Relaxed point defects in MoSc3N4 (I-43m)

Each is one defect in a periodic cell, named by the atoms that it adds and removes. Nearby atoms may have rearranged, and its site needn't be the most stable one. Unless it was free, the lattice is the bulk crystal's, which may come from another functional.

Mo in place of one N atom (Mo17N63Sc48, charge -4, atomic moments summing to 0.9 μB), loosely relaxed in r2SCAN:
128
Lattice="-8.8646 -8.8646 0 -8.8646 0 -8.8646 0 -8.8646 -8.8646" pbc="T T T"
Mo -16.772 -16.783 -16.785
Mo -9.833 -9.855 -16.77
Sc -14.4 -14.381 -16.587
Sc -12.146 -12.176 -16.633
Sc -17.034 -14.687 -14.645
N -12.04 -12.152 -14.455
N -7.834 -7.877 -14.467
Sc -14.407 -16.564 -14.388
Sc -9.937 -12.19 -14.415
Mo -14.05 -11.929 -14.432
N -9.943 -9.984 -14.449
Sc -7.722 -9.999 -14.392
Sc -12.134 -9.941 -14.421
Sc -10.051 -7.828 -14.4
Mo -12.249 -14.315 -14.33
Mo -15.099 -13.849 -13.956
Mo -12.291 -12.321 -12.301
Sc -12.148 -16.631 -12.172
N -12.065 -14.47 -12.163
Sc -9.956 -14.413 -12.194
Sc -16.604 -12.192 -12.187
N -9.962 -12.21 -12.204
Sc -7.739 -12.178 -12.175
N -14.353 -12.143 -12.171
Sc -14.407 -9.964 -12.177
N -12.193 -10.007 -12.203
Sc -9.976 -9.996 -12.189
Sc -5.545 -9.946 -12.163
Sc -12.188 -7.758 -12.166
N -9.956 -7.785 -12.15
Sc -7.735 -7.73 -12.212
Sc -10.004 -5.561 -12.174
N -7.719 -5.54 -12.245
N -7.768 -9.953 -12.139
N -5.485 -7.757 -12.138
Mo -14.094 -14.44 -11.929
Sc -12.167 -14.407 -9.957
N -9.955 -14.444 -9.98
Sc -7.727 -14.392 -9.992
Sc -14.395 -12.201 -9.976
N -12.182 -12.192 -9.994
Sc -9.976 -12.195 -9.992
N -7.766 -12.145 -9.951
Sc -12.204 -9.987 -9.98
N -10.012 -10.014 -10.014
Sc -3.326 -9.983 -9.983
N -14.442 -9.949 -9.951
N -5.579 -9.947 -9.951
N -12.149 -7.775 -9.951
Sc -14.401 -7.734 -9.972
N -7.722 -7.719 -10.016
Sc -5.531 -7.735 -9.954
N -9.947 -5.588 -9.966
Sc -7.743 -5.535 -9.977
Sc -9.974 -3.339 -9.995
N -7.76 -3.286 -9.966
Mo -9.837 -16.766 -9.857
Sc -5.541 -12.163 -9.948
Mo -16.74 -9.858 -9.856
N -3.265 -7.782 -9.942
Sc -12.191 -5.545 -9.942
Mo -7.892 -9.835 -9.839
Mo -9.838 -7.894 -9.845
N -5.558 -5.534 -9.827
N -7.852 -14.476 -7.866
Mo -9.85 -9.852 -7.892
Mo -7.889 -7.882 -7.885
Sc -10.053 -14.399 -7.827
Sc -12.196 -12.17 -7.754
N -9.963 -12.152 -7.786
N -5.477 -12.129 -7.775
N -12.151 -9.947 -7.776
N -3.261 -9.94 -7.784
N -14.463 -7.762 -7.772
N -5.583 -7.761 -7.756
N -7.783 -5.585 -7.774
N -9.928 -3.287 -7.793
Sc -7.731 -3.337 -7.75
Sc -7.744 -12.219 -7.72
Sc -14.402 -9.974 -7.737
N -7.728 -10.019 -7.721
Sc -5.542 -9.95 -7.748
Sc -12.217 -7.727 -7.727
N -10.019 -7.727 -7.726
Sc -3.35 -7.741 -7.746
N -1.161 -7.732 -7.733
N -12.188 -5.523 -7.745
Sc -9.984 -5.543 -7.737
Sc -5.557 -5.538 -7.734
N -3.355 -5.516 -7.705
N -5.52 -3.318 -7.687
N -7.711 -1.163 -7.728
Sc -10.004 -12.188 -5.558
N -9.954 -9.967 -5.586
Sc -12.197 -9.942 -5.551
N -7.784 -7.772 -5.586
Sc -7.767 -5.552 -5.552
N -5.592 -5.559 -5.553
N -3.297 -3.269 -5.572
N -7.757 -12.237 -5.546
Sc -7.753 -9.974 -5.534
N -5.57 -9.85 -5.536
N -12.193 -7.743 -5.521
Sc -9.992 -7.734 -5.542
Sc -5.558 -7.741 -5.544
N -3.359 -7.708 -5.516
N -9.939 -5.549 -5.541
N -1.326 -5.541 -5.533
N -7.693 -3.351 -5.521
N -5.516 -1.129 -5.517
Mo -3.459 -5.41 -5.405
Mo -5.42 -3.444 -5.392
Mo -3.449 -3.451 -3.451
Mo -5.41 -5.4 -3.437
Sc -9.979 -9.996 -3.343
N -7.766 -9.966 -3.285
N -9.931 -7.794 -3.285
Sc -7.736 -7.745 -3.339
N -5.517 -7.694 -3.32
N -3.292 -5.577 -3.268
N -7.694 -5.525 -3.347
N -1.142 -3.355 -3.349
N -5.569 -3.271 -3.274
N -3.329 -1.158 -3.336
N -7.712 -7.725 -1.163
N -3.321 -3.333 -1.161
N -1.142 -1.158 -1.159
N -5.519 -5.514 -1.144

N in place of one Sc atom (Mo16N65Sc47, charge -2), loosely relaxed in r2SCAN:
128
Lattice="-8.8646 -8.8646 0 -8.8646 0 -8.8646 0 -8.8646 -8.8646" pbc="T T T"
Mo -16.666 -16.655 -16.751
Mo -9.908 -9.916 -16.767
Sc -12.21 -12.278 -16.609
Sc -14.421 -16.548 -14.463
Sc -16.546 -14.413 -14.444
N -14.407 -14.404 -14.399
N -12.139 -12.158 -14.417
Sc -9.963 -12.194 -14.403
Sc -12.173 -9.978 -14.403
N -9.959 -9.969 -14.424
Sc -7.739 -9.98 -14.397
N -7.759 -7.763 -14.426
Sc -9.971 -7.748 -14.396
Mo -12.326 -14.285 -14.271
Mo -14.235 -12.328 -14.206
Mo -14.261 -14.277 -12.268
Mo -12.291 -12.319 -12.282
Sc -12.179 -16.63 -12.181
Sc -9.942 -14.43 -12.162
Sc -16.628 -12.187 -12.171
N -10.005 -12.216 -12.198
Sc -7.745 -12.196 -12.184
Sc -14.414 -9.964 -12.161
N -12.202 -10.014 -12.188
Sc -9.982 -9.988 -12.184
Sc -5.549 -9.977 -12.193
Sc -12.186 -7.751 -12.169
Sc -7.732 -7.738 -12.204
N -5.514 -7.721 -12.205
Sc -9.976 -5.561 -12.183
N -7.716 -5.524 -12.202
N -12.128 -14.452 -12.146
N -14.441 -12.154 -12.108
N -7.772 -9.957 -12.15
N -9.952 -7.78 -12.145
N -9.941 -14.471 -9.953
Sc -12.173 -14.424 -9.979
Sc -5.556 -12.253 -9.982
Sc -14.413 -12.181 -9.962
N -12.2 -12.209 -10.002
Sc -9.972 -12.212 -9.98
N -7.795 -12.132 -9.982
Sc -12.2 -9.971 -9.964
N -10.017 -10.015 -10.004
N -5.582 -9.966 -9.953
Sc -3.355 -10.014 -9.985
Sc -5.533 -7.753 -9.997
N -3.272 -7.786 -9.956
N -7.718 -7.722 -10.016
N -9.963 -5.59 -9.956
Sc -7.744 -5.541 -9.991
N -5.527 -5.54 -9.989
Sc -10.004 -3.357 -9.989
Sc -7.645 -14.391 -9.914
N -14.464 -9.962 -9.947
N -12.159 -7.768 -9.936
Sc -14.404 -7.712 -9.934
Sc -12.255 -5.56 -9.903
N -7.786 -3.28 -9.946
Mo -9.839 -16.761 -9.823
Mo -16.761 -9.845 -9.81
Mo -7.895 -9.842 -9.841
Mo -9.843 -7.885 -9.833
N -5.752 -13.258 -8.162
Mo -9.846 -9.848 -7.885
Mo -7.885 -7.888 -7.889
N -7.909 -14.598 -7.76
Sc -7.694 -12.273 -7.784
Sc -12.167 -12.178 -7.76
N -9.946 -12.167 -7.773
N -12.156 -9.959 -7.766
N -3.262 -9.964 -7.778
N -14.518 -7.86 -7.78
N -5.575 -7.778 -7.781
N -7.759 -5.58 -7.779
Sc -5.551 -5.563 -7.768
N -9.964 -3.251 -7.77
Sc -10.009 -14.419 -7.735
Sc -14.402 -9.994 -7.729
N -7.738 -10.03 -7.726
Sc -5.549 -9.948 -7.748
Sc -3.331 -7.757 -7.747
N -1.13 -7.779 -7.716
Sc -12.267 -7.666 -7.72
N -10.024 -7.741 -7.715
Sc -9.968 -5.566 -7.743
N -12.068 -5.539 -7.667
N -3.344 -5.539 -7.73
Sc -7.743 -3.342 -7.743
N -5.528 -3.349 -7.725
N -7.762 -1.129 -7.705
N -5.525 -12.068 -7.511
Sc -9.949 -12.199 -5.562
Sc -12.187 -9.96 -5.562
N -9.955 -9.967 -5.582
N -7.773 -7.788 -5.586
Sc -5.55 -7.772 -5.552
Sc -7.76 -5.564 -5.556
N -5.585 -5.602 -5.616
N -3.279 -3.292 -5.591
N -7.708 -12.223 -5.517
Sc -7.739 -10.005 -5.541
N -5.519 -10.013 -5.51
Sc -9.982 -7.752 -5.536
N -12.211 -7.714 -5.522
N -3.33 -7.726 -5.529
N -9.979 -5.541 -5.514
N -1.152 -5.537 -5.52
Mo -5.409 -3.468 -5.45
N -7.713 -3.344 -5.535
N -5.528 -1.149 -5.523
Mo -3.452 -5.421 -5.436
Mo -5.396 -5.429 -3.494
Mo -3.447 -3.463 -3.473
N -5.516 -7.745 -3.367
Sc -9.987 -9.994 -3.338
N -7.777 -9.961 -3.282
N -9.947 -7.789 -3.282
Sc -7.734 -7.748 -3.323
N -3.284 -5.577 -3.287
N -7.718 -5.53 -3.35
N -1.148 -3.351 -3.344
N -5.563 -3.3 -3.316
N -3.343 -1.158 -3.346
N -5.506 -5.595 -1.469
N -1.153 -1.156 -1.161
N -7.722 -7.714 -1.15
N -3.344 -3.353 -1.135

N in place of one Sc atom (Mo16N65Sc47, charge -4), loosely relaxed in r2SCAN:
128
Lattice="-8.8646 -8.8646 0 -8.8646 0 -8.8646 0 -8.8646 -8.8646" pbc="T T T"
Mo -9.843 -9.856 -16.755
Mo -16.757 -16.754 -16.738
Sc -12.281 -12.299 -16.634
Sc -14.422 -16.548 -14.488
Sc -16.559 -14.428 -14.47
N -14.416 -14.407 -14.404
N -12.15 -12.162 -14.428
Sc -9.978 -12.198 -14.426
Sc -12.178 -9.987 -14.429
N -9.956 -9.965 -14.439
Sc -7.735 -9.992 -14.402
N -7.774 -7.78 -14.442
Sc -9.988 -7.742 -14.399
Mo -12.334 -14.289 -14.277
Mo -14.259 -12.318 -14.212
Mo -14.268 -14.276 -12.276
Mo -12.302 -12.323 -12.29
Sc -12.188 -16.626 -12.18
Sc -9.941 -14.425 -12.157
Sc -16.631 -12.198 -12.168
N -10.001 -12.214 -12.202
Sc -7.74 -12.205 -12.178
Sc -14.413 -9.961 -12.161
N -12.2 -10.014 -12.194
Sc -9.985 -9.995 -12.188
N -7.774 -9.961 -12.155
Sc -5.55 -9.975 -12.191
Sc -12.193 -7.746 -12.16
Sc -7.736 -7.739 -12.208
N -5.521 -7.719 -12.212
Sc -9.989 -5.558 -12.172
N -7.726 -5.531 -12.204
N -12.133 -14.45 -12.146
N -14.445 -12.152 -12.119
N -9.96 -7.782 -12.148
N -9.95 -14.455 -9.958
Sc -12.172 -14.421 -9.975
Sc -14.411 -12.181 -9.962
N -12.196 -12.208 -10.002
Sc -9.957 -12.217 -9.969
Sc -5.551 -12.212 -9.957
N -7.781 -12.136 -9.964
N -14.445 -9.968 -9.957
Sc -12.197 -9.975 -9.964
N -10.012 -10.019 -10.007
Sc -3.343 -10.004 -9.968
N -5.585 -9.94 -9.964
N -3.283 -7.776 -9.958
N -7.72 -7.722 -10.022
Sc -5.532 -7.747 -9.994
N -9.969 -5.594 -9.951
Sc -7.747 -5.543 -9.99
N -5.531 -5.536 -9.994
Sc -10.011 -3.357 -9.969
N -7.779 -3.295 -9.954
Sc -7.635 -14.404 -9.873
N -12.16 -7.765 -9.931
Sc -14.408 -7.72 -9.91
Sc -12.309 -5.535 -9.866
Mo -9.839 -16.758 -9.834
Mo -16.752 -9.853 -9.831
Mo -7.889 -9.841 -9.835
Mo -9.847 -7.884 -9.83
N -5.547 -13.223 -8.213
Mo -9.835 -9.853 -7.888
Mo -7.884 -7.89 -7.893
Sc -7.63 -12.333 -7.763
Sc -12.17 -12.182 -7.763
N -9.935 -12.156 -7.771
N -12.139 -9.967 -7.767
N -3.272 -9.953 -7.77
N -14.472 -7.879 -7.774
N -5.578 -7.765 -7.784
N -7.759 -5.587 -7.78
Sc -5.548 -5.554 -7.767
N -9.964 -3.286 -7.771
N -7.94 -14.549 -7.741
Sc -10 -14.41 -7.736
Sc -14.404 -9.996 -7.732
N -7.736 -10.038 -7.723
Sc -5.549 -9.934 -7.745
Sc -3.33 -7.755 -7.748
Sc -12.259 -7.679 -7.717
N -10.017 -7.747 -7.712
N -1.166 -7.733 -7.709
Sc -9.966 -5.56 -7.746
N -3.358 -5.531 -7.731
N -5.52 -3.356 -7.737
Sc -7.755 -3.338 -7.748
N -7.714 -1.171 -7.71
N -12.044 -5.571 -7.636
N -5.521 -11.992 -7.539
Sc -9.946 -12.2 -5.568
Sc -12.187 -9.964 -5.563
N -9.953 -9.967 -5.576
N -7.776 -7.789 -5.58
Sc -5.552 -7.768 -5.551
Sc -7.765 -5.563 -5.56
N -5.591 -5.606 -5.617
N -3.276 -3.291 -5.592
N -7.707 -12.222 -5.509
Sc -7.741 -10.005 -5.545
N -5.527 -10.003 -5.502
Sc -9.981 -7.751 -5.537
N -12.21 -7.72 -5.515
N -3.339 -7.724 -5.523
N -9.977 -5.543 -5.507
N -1.165 -5.533 -5.508
Mo -5.407 -3.477 -5.455
N -7.717 -3.35 -5.534
N -5.525 -1.151 -5.522
Mo -3.458 -5.419 -5.43
Mo -5.403 -5.428 -3.499
Mo -3.452 -3.461 -3.47
N -5.522 -7.749 -3.366
N -7.723 -5.534 -3.352
Sc -9.987 -9.995 -3.323
N -7.78 -9.962 -3.282
N -9.948 -7.788 -3.282
Sc -7.733 -7.744 -3.312
N -3.29 -5.578 -3.275
N -5.571 -3.295 -3.322
N -1.146 -3.349 -3.341
N -3.342 -1.151 -3.345
N -5.522 -5.609 -1.487
N -3.331 -3.333 -1.163
N -7.72 -7.722 -1.126
N -1.151 -1.159 -1.14

N in place of one Sc atom (Mo16N65Sc47, charge -3, atomic moments summing to 0.8 μB), loosely relaxed in r2SCAN:
128
Lattice="-8.8646 -8.8646 0 -8.8646 0 -8.8646 0 -8.8646 -8.8646" pbc="T T T"
Mo -9.843 -9.852 -16.752
Mo -16.764 -16.761 -16.738
Sc -12.275 -12.3 -16.631
Sc -14.424 -16.549 -14.488
Sc -16.566 -14.425 -14.473
N -14.416 -14.404 -14.4
N -12.151 -12.166 -14.418
Sc -9.982 -12.196 -14.43
Sc -12.18 -9.986 -14.424
N -9.96 -9.966 -14.445
Sc -7.742 -9.989 -14.407
N -7.774 -7.777 -14.447
Sc -9.989 -7.744 -14.397
Mo -12.323 -14.291 -14.262
Mo -14.241 -12.333 -14.151
Mo -14.264 -14.282 -12.26
Mo -12.298 -12.325 -12.271
Sc -12.18 -16.627 -12.182
Sc -9.949 -14.429 -12.161
Sc -16.634 -12.198 -12.163
N -10.005 -12.215 -12.204
Sc -7.769 -12.202 -12.198
N -12.2 -10.017 -12.191
Sc -9.985 -9.992 -12.19
N -7.773 -9.961 -12.159
Sc -5.548 -9.962 -12.213
Sc -12.186 -7.755 -12.164
Sc -7.738 -7.741 -12.208
N -5.519 -7.725 -12.208
Sc -9.981 -5.561 -12.176
N -7.718 -5.534 -12.2
N -12.134 -14.455 -12.138
N -14.449 -12.156 -12.089
Sc -14.413 -9.962 -12.149
N -9.955 -7.783 -12.149
Sc -5.542 -12.25 -10.123
N -9.956 -14.454 -9.958
Sc -12.171 -14.424 -9.966
Sc -14.41 -12.189 -9.952
N -12.194 -12.21 -9.993
Sc -9.959 -12.213 -9.969
N -7.768 -12.146 -9.981
Sc -12.193 -9.978 -9.961
N -10.008 -10.019 -10.009
Sc -3.343 -10.011 -9.969
N -3.286 -7.784 -9.959
N -7.716 -7.731 -10.023
Sc -5.532 -7.742 -10.002
N -9.959 -5.595 -9.956
Sc -7.747 -5.548 -9.985
N -5.53 -5.547 -9.988
Sc -10.006 -3.354 -9.968
Sc -7.67 -14.419 -9.894
N -14.445 -9.972 -9.95
N -5.586 -9.985 -9.947
N -12.16 -7.77 -9.938
Sc -14.411 -7.722 -9.913
Sc -12.254 -5.56 -9.903
N -7.781 -3.297 -9.949
Mo -9.843 -16.76 -9.837
Mo -16.754 -9.853 -9.83
Mo -7.885 -9.852 -9.839
Mo -9.84 -7.89 -9.833
N -5.568 -13.049 -8.171
Mo -9.832 -9.851 -7.891
Mo -7.885 -7.892 -7.894
N -7.915 -14.524 -7.753
Sc -7.648 -12.292 -7.767
Sc -12.168 -12.185 -7.765
N -9.933 -12.154 -7.771
N -12.138 -9.967 -7.768
N -3.286 -9.956 -7.776
Sc -5.55 -9.898 -7.751
N -14.469 -7.879 -7.775
N -5.584 -7.774 -7.78
N -7.764 -5.594 -7.781
Sc -5.55 -5.558 -7.766
N -9.973 -3.288 -7.769
Sc -7.757 -3.342 -7.75
Sc -9.996 -14.416 -7.739
Sc -14.407 -10 -7.734
N -7.731 -10.034 -7.72
Sc -3.32 -7.753 -7.746
Sc -12.263 -7.677 -7.722
N -10.019 -7.749 -7.714
N -1.166 -7.728 -7.711
N -12.069 -5.561 -7.676
Sc -9.974 -5.566 -7.746
N -3.36 -5.534 -7.73
N -5.522 -3.365 -7.723
N -7.716 -1.175 -7.712
N -5.527 -11.976 -7.382
Sc -9.949 -12.196 -5.565
Sc -12.179 -9.964 -5.569
N -9.949 -9.965 -5.576
N -7.772 -7.787 -5.58
Sc -7.765 -5.568 -5.565
N -5.592 -5.604 -5.624
N -3.28 -3.293 -5.596
N -7.707 -12.223 -5.498
Sc -7.733 -10.003 -5.536
N -5.521 -9.995 -5.492
Sc -9.979 -7.753 -5.539
Sc -5.551 -7.765 -5.543
N -12.208 -7.719 -5.518
N -3.34 -7.724 -5.525
N -9.983 -5.542 -5.511
N -1.16 -5.533 -5.514
Mo -5.41 -3.481 -5.457
N -7.721 -3.35 -5.538
N -5.524 -1.156 -5.525
Mo -3.461 -5.422 -5.433
Mo -5.397 -5.435 -3.503
Mo -3.441 -3.465 -3.476
N -5.519 -7.739 -3.361
N -7.722 -5.534 -3.36
N -5.578 -3.288 -3.354
Sc -9.985 -9.994 -3.326
N -7.778 -9.962 -3.274
N -9.949 -7.789 -3.279
Sc -7.736 -7.744 -3.316
N -3.282 -5.583 -3.282
N -1.151 -3.351 -3.341
N -3.341 -1.155 -3.347
N -5.522 -5.584 -1.459
N -3.343 -3.348 -1.161
N -7.722 -7.727 -1.132
N -1.153 -1.16 -1.141

N in place of one Mo atom (Mo15N65Sc48, charge -1), loosely relaxed in r2SCAN:
128
Lattice="-8.8646 -8.8646 0 -8.8646 0 -8.8646 0 -8.8646 -8.8646" pbc="T T T"
Mo -9.828 -9.819 -16.782
Sc -14.438 -14.445 -16.617
Sc -12.188 -12.187 -16.62
N -9.94 -9.933 -14.472
Sc -7.743 -9.921 -14.46
Sc -14.437 -16.625 -14.443
Sc -16.603 -14.442 -14.439
N -14.424 -14.438 -14.434
Sc -9.951 -12.166 -14.421
N -12.136 -12.145 -14.439
Sc -12.167 -9.953 -14.424
Sc -9.915 -7.741 -14.377
Mo -12.305 -14.272 -14.266
Mo -14.262 -12.315 -14.269
N -7.741 -7.761 -14.242
Mo -14.266 -14.282 -12.31
Mo -12.3 -12.317 -12.318
Sc -12.187 -16.625 -12.181
Sc -9.953 -14.423 -12.165
Sc -16.611 -12.199 -12.193
N -10.007 -12.211 -12.206
Sc -7.753 -12.174 -12.17
Sc -14.399 -9.974 -12.174
N -12.194 -10.019 -12.209
Sc -9.969 -9.983 -12.189
Sc -5.559 -9.968 -12.187
Sc -12.179 -7.759 -12.168
Sc -7.73 -7.747 -12.166
N -5.5 -7.713 -12.191
Sc -9.962 -5.554 -12.175
N -7.705 -5.508 -12.187
N -12.137 -14.442 -12.14
N -14.427 -12.154 -12.145
N -7.774 -9.966 -12.135
N -9.958 -7.778 -12.146
Sc -12.166 -14.424 -9.953
Sc -14.399 -12.179 -9.965
N -12.19 -12.209 -10.012
Sc -9.968 -12.195 -9.979
Sc -5.561 -12.193 -9.959
N -7.771 -12.14 -9.963
N -14.432 -9.965 -9.957
Sc -12.185 -9.981 -9.978
N -10.003 -10.011 -10.011
N -5.586 -9.96 -9.955
Sc -3.355 -9.988 -9.984
N -12.126 -7.776 -9.96
N -3.309 -7.777 -9.966
N -7.713 -7.712 -9.987
Sc -5.539 -7.744 -9.997
Sc -12.182 -5.563 -9.955
N -9.951 -5.583 -9.951
Sc -7.736 -5.534 -9.988
N -5.516 -5.523 -10.002
Sc -9.987 -3.344 -9.983
N -7.768 -3.276 -9.974
N -9.939 -14.476 -9.929
Sc -7.74 -14.46 -9.921
Mo -16.746 -9.874 -9.868
Sc -14.425 -7.767 -9.931
Mo -9.821 -16.786 -9.809
Mo -7.881 -9.839 -9.837
Mo -9.839 -7.886 -9.837
Mo -9.846 -9.85 -7.885
Mo -7.872 -7.876 -7.878
N -0.098 -7.902 -7.894
N -7.739 -14.249 -7.76
Sc -12.175 -12.174 -7.754
N -9.958 -12.151 -7.773
N -12.13 -9.965 -7.774
N -3.309 -9.968 -7.777
Sc -14.425 -9.932 -7.76
N -14.276 -7.765 -7.763
N -5.607 -7.77 -7.766
N -7.769 -5.579 -7.767
Sc -5.55 -5.531 -7.755
N -9.941 -3.251 -7.784
N -7.725 -1.247 -7.85
Sc -9.918 -14.382 -7.738
Sc -7.735 -12.171 -7.745
N -5.501 -12.193 -7.709
N -7.715 -9.988 -7.709
Sc -5.544 -10 -7.74
Sc -12.179 -7.748 -7.743
N -9.988 -7.718 -7.711
Sc -3.458 -7.737 -7.732
N -1.44 -7.747 -7.742
N -12.179 -5.507 -7.71
Sc -9.982 -5.545 -7.741
N -3.351 -5.513 -7.707
Sc -7.729 -3.368 -7.739
N -5.517 -3.336 -7.716
Sc -9.957 -12.18 -5.551
Sc -12.182 -9.958 -5.56
N -9.953 -9.958 -5.576
N -7.766 -7.771 -5.571
N -5.58 -5.576 -5.572
N -3.282 -3.285 -5.575
N -7.707 -12.189 -5.506
Sc -7.739 -9.995 -5.533
N -5.52 -10.012 -5.516
Sc -5.55 -7.763 -5.53
N -12.176 -7.713 -5.502
Sc -9.981 -7.747 -5.538
N -3.347 -7.71 -5.509
N -10.001 -5.521 -5.516
Sc -7.762 -5.546 -5.542
N -1.137 -5.539 -5.532
N -7.711 -3.325 -5.528
N -5.53 -1.15 -5.534
Mo -3.462 -5.411 -5.405
Mo -5.412 -3.45 -5.41
Mo -3.453 -3.455 -3.455
Sc -7.732 -7.745 -3.365
Mo -5.419 -5.426 -3.443
Sc -9.989 -9.99 -3.337
N -7.772 -9.976 -3.274
N -5.518 -7.72 -3.332
N -3.283 -5.578 -3.279
N -7.713 -5.531 -3.322
N -1.15 -3.35 -3.344
N -5.575 -3.289 -3.281
N -3.347 -1.158 -3.346
N -9.941 -7.79 -3.247
N -7.725 -7.852 -1.24
N -5.528 -5.541 -1.141
N -3.343 -3.347 -1.148
N -1.151 -1.151 -1.148

N in place of one Mo atom (Mo15N65Sc48, charge -3, atomic moments summing to 1.8 μB), loosely relaxed in r2SCAN:
128
Lattice="-8.8646 -8.8646 0 -8.8646 0 -8.8646 0 -8.8646 -8.8646" pbc="T T T"
Mo -9.891 -9.897 -16.82
Sc -14.46 -14.455 -16.647
Sc -12.191 -12.191 -16.641
N -7.752 -7.694 -15.337
Sc -14.48 -16.622 -14.477
Sc -16.626 -14.481 -14.471
N -12.147 -12.149 -14.458
N -9.95 -9.949 -14.47
Sc -7.766 -9.889 -14.523
Sc -9.891 -7.762 -14.515
N -14.445 -14.444 -14.449
Sc -9.954 -12.165 -14.434
Sc -12.165 -9.956 -14.435
Mo -12.323 -14.276 -14.28
Mo -14.277 -12.321 -14.283
N -7.769 -7.773 -13.973
Mo -14.273 -14.275 -12.321
Mo -12.311 -12.312 -12.337
Sc -12.202 -16.622 -12.207
N -12.145 -14.439 -12.157
Sc -9.959 -14.417 -12.187
Sc -16.622 -12.197 -12.202
N -10.016 -12.206 -12.224
Sc -7.76 -12.158 -12.195
N -14.438 -12.148 -12.159
Sc -14.418 -9.961 -12.192
N -12.204 -10.016 -12.225
Sc -9.964 -9.965 -12.206
Sc -5.578 -9.955 -12.203
Sc -12.159 -7.761 -12.193
N -5.493 -7.707 -12.171
Sc -9.953 -5.577 -12.199
N -7.708 -5.495 -12.17
N -7.782 -9.979 -12.089
N -9.979 -7.782 -12.089
Sc -7.753 -7.753 -12.056
Sc -12.166 -14.417 -9.971
N -9.957 -14.448 -9.975
Sc -14.417 -12.171 -9.975
N -12.203 -12.205 -10.03
Sc -9.973 -12.192 -9.991
Sc -5.569 -12.187 -9.98
N -7.777 -12.12 -9.983
N -14.45 -9.96 -9.983
Sc -12.196 -9.975 -9.993
N -10.013 -10.012 -10.016
N -5.583 -9.957 -9.963
Sc -3.346 -9.996 -10.009
N -12.127 -7.778 -9.983
N -3.291 -7.778 -9.98
Sc -5.52 -7.743 -9.986
Sc -12.189 -5.57 -9.978
N -9.959 -5.586 -9.961
Sc -7.742 -5.52 -9.984
N -5.514 -5.518 -10.013
Sc -9.994 -3.353 -10.009
N -7.774 -3.314 -9.979
Mo -9.854 -16.781 -9.874
Sc -7.756 -14.439 -9.948
Mo -16.779 -9.877 -9.91
Sc -14.45 -7.758 -9.944
N -7.705 -7.706 -9.935
Mo -7.892 -9.842 -9.83
Mo -9.844 -7.889 -9.831
N -7.759 -14.218 -7.851
Mo -9.844 -9.846 -7.887
Mo -7.887 -7.884 -7.869
N -1.203 -7.801 -7.88
N -7.792 -1.224 -7.854
Sc -9.902 -14.459 -7.787
Sc -12.171 -12.171 -7.776
Sc -7.745 -12.169 -7.763
N -9.967 -12.139 -7.79
N -12.142 -9.967 -7.79
Sc -5.535 -9.99 -7.752
N -3.31 -9.96 -7.791
Sc -14.472 -9.913 -7.793
N -14.231 -7.762 -7.844
N -5.578 -7.768 -7.773
Sc -3.347 -7.753 -7.759
Sc -12.175 -7.747 -7.763
N -7.768 -5.588 -7.771
Sc -9.99 -5.537 -7.751
Sc -5.548 -5.547 -7.772
N -9.962 -3.312 -7.792
Sc -7.753 -3.345 -7.766
N -5.507 -12.194 -7.73
N -7.711 -9.988 -7.708
N -9.991 -7.714 -7.708
N -12.196 -5.509 -7.729
N -3.33 -5.527 -7.732
N -5.524 -3.335 -7.734
Sc -9.958 -12.195 -5.581
Sc -12.198 -9.96 -5.583
N -9.965 -9.962 -5.596
N -7.769 -7.766 -5.58
Sc -5.549 -7.763 -5.564
N -5.579 -5.578 -5.596
Sc -7.763 -5.548 -5.564
N -1.137 -5.547 -5.552
N -3.289 -3.289 -5.598
N -5.551 -1.132 -5.557
N -7.714 -12.204 -5.528
Sc -7.745 -9.989 -5.544
N -5.517 -10.009 -5.534
N -12.205 -7.714 -5.525
Sc -9.991 -7.746 -5.545
N -3.321 -7.715 -5.548
N -10.01 -5.519 -5.53
N -7.717 -3.32 -5.547
Mo -3.454 -5.419 -5.43
Mo -5.422 -3.451 -5.434
Mo -5.419 -5.419 -3.472
Mo -3.46 -3.459 -3.483
Sc -9.99 -9.993 -3.357
Sc -7.742 -7.75 -3.362
N -5.524 -7.715 -3.351
N -7.716 -5.522 -3.353
N -1.157 -3.359 -3.367
N -3.359 -1.155 -3.369
N -7.775 -9.957 -3.333
N -9.958 -7.78 -3.305
N -3.283 -5.579 -3.303
N -5.58 -3.283 -3.304
N -7.81 -7.785 -1.167
N -5.531 -5.53 -1.174
N -3.35 -3.351 -1.17
N -1.162 -1.168 -1.189
